Relaxed structures: I-42m Cu2ZnGeS4(001) on F-43m ZnS(100)

1 cell of Cu2ZnGeS4(001) on 2 of ZnS(100), with [100] along [001]; the film is strained by +2.1% and +2.1% in the plane and −2.6% along its normal. The learned potential PET-MAD placed the film on the substrate, for up to three pairs of terminations. DFT then relaxed up to 6 Å on each side of the interface, with the rest of the substrate held and the rest of the film rigid, and the same atoms of each slab alone.

The strained slab of I-42m Cu2ZnGeS4(001) alone (10 Cu, 5 Ge, 20 S and 5 Zn atoms), relaxed in r2SCAN+rVV10:
40
Lattice="3.7975 3.7975 0 -3.7975 3.7975 0 0 0 38.4" pbc="T T F"
Cu -3.794 3.798 7.281
S 1.71 3.705 7.523
S -1.703 3.889 7.523
Zn -1.895 1.898 8.848
Ge -1.895 5.696 8.882
S 0.066 1.89 10.213
S -0.058 5.704 10.213
Cu -3.791 3.796 11.471
Cu 0.006 3.796 11.464
S -1.895 3.736 12.729
S 1.906 3.861 12.729
Ge -1.897 1.899 14.046
Zn -1.897 5.697 14.046
S -0.061 1.9 15.366
S 0.064 5.695 15.364
Cu -3.791 3.797 16.623
Cu 0.005 3.798 16.622
S 1.903 3.736 17.882
S -1.891 3.861 17.882
Zn -1.897 1.899 19.199
Ge -1.897 5.697 19.2
S 0.064 1.897 20.517
S -0.061 5.698 20.519
Cu -3.793 3.798 21.775
Cu 0.006 3.797 21.776
S -1.895 3.736 23.035
S 1.906 3.861 23.035
Ge -1.897 1.899 24.353
Zn -1.897 5.697 24.352
S -0.061 1.9 25.672
S 0.064 5.695 25.67
Cu -3.788 3.797 26.922
Cu 0.009 3.797 26.945
S 1.919 3.746 28.185
S -1.902 3.864 28.187
Ge 1.9 1.906 29.515
Zn -1.897 1.904 29.558
S 0.097 2.097 30.868
S -0.093 5.513 30.868
Cu 3.786 3.806 31.095

The interface (10 Cu, 5 Ge, 34 S and 19 Zn atoms), relaxed in r2SCAN+rVV10:
68
Lattice="3.7975 3.7975 0 -3.7975 3.7975 0 0 0 60.48" pbc="T T F"
S -0.004 1.899 7.675
Zn -0.004 0.452 9.285
Zn -0.002 3.349 9.283
S -1.901 3.801 10.546
S 1.893 3.801 10.548
Zn -1.876 5.699 11.9
Zn 1.87 5.699 11.902
S -0.003 1.899 13.228
S -0.003 5.697 13.257
Zn 0 0 14.583
Zn 0 3.797 14.583
S -1.899 3.798 15.926
S 1.899 3.797 15.926
Zn -1.899 1.899 17.268
Zn 1.899 1.899 17.268
S 0 1.899 18.611
S 0 5.696 18.611
Zn 0 0 19.954
Zn 0 3.797 19.954
S -1.899 3.809 21.308
S 1.899 3.794 21.29
Zn 1.899 5.682 22.625
Zn 1.894 1.926 22.656
S -0.016 1.879 24.003
S 0.011 5.674 23.996
Zn -3.39 3.744 25.272
Zn -0.415 3.754 25.276
S -1.905 4.068 26.844
Cu -1.774 2.542 28.521
S 0.278 2.278 29.251
S 0.026 5.897 29.251
Zn 0.171 0.297 30.551
Ge 0.177 4.091 30.582
S -1.663 4.087 31.907
S 2.014 4.101 31.902
Cu -1.728 2.195 33.16
Cu 2.07 2.194 33.153
S 0.169 2.133 34.422
S 0.173 6.055 34.422
Ge 0.167 0.296 35.739
Zn 0.167 4.094 35.739
S -1.795 4.095 37.058
S 2.127 4.091 37.057
Cu -1.728 2.194 38.315
Cu 2.068 2.195 38.314
S 0.173 2.258 39.575
S 0.169 5.93 39.575
Zn 0.167 0.296 40.892
Ge 0.167 4.094 40.892
S -1.67 4.092 42.21
S 2.003 4.095 42.211
Cu -1.729 2.195 43.467
Cu 2.07 2.194 43.469
S 0.169 2.133 44.728
S 0.173 6.055 44.728
Ge 0.167 0.296 46.045
Zn 0.167 4.094 46.045
S -1.795 4.095 47.365
S 2.127 4.091 47.363
Cu -1.725 2.194 48.615
Cu 2.073 2.194 48.638
S 0.161 2.261 49.879
S 0.185 5.941 49.877
Ge 0.167 4.101 51.208
Zn 0.167 0.301 51.251
S 1.97 3.91 52.561
S -1.637 4.292 52.561
Cu -1.745 2.203 52.788
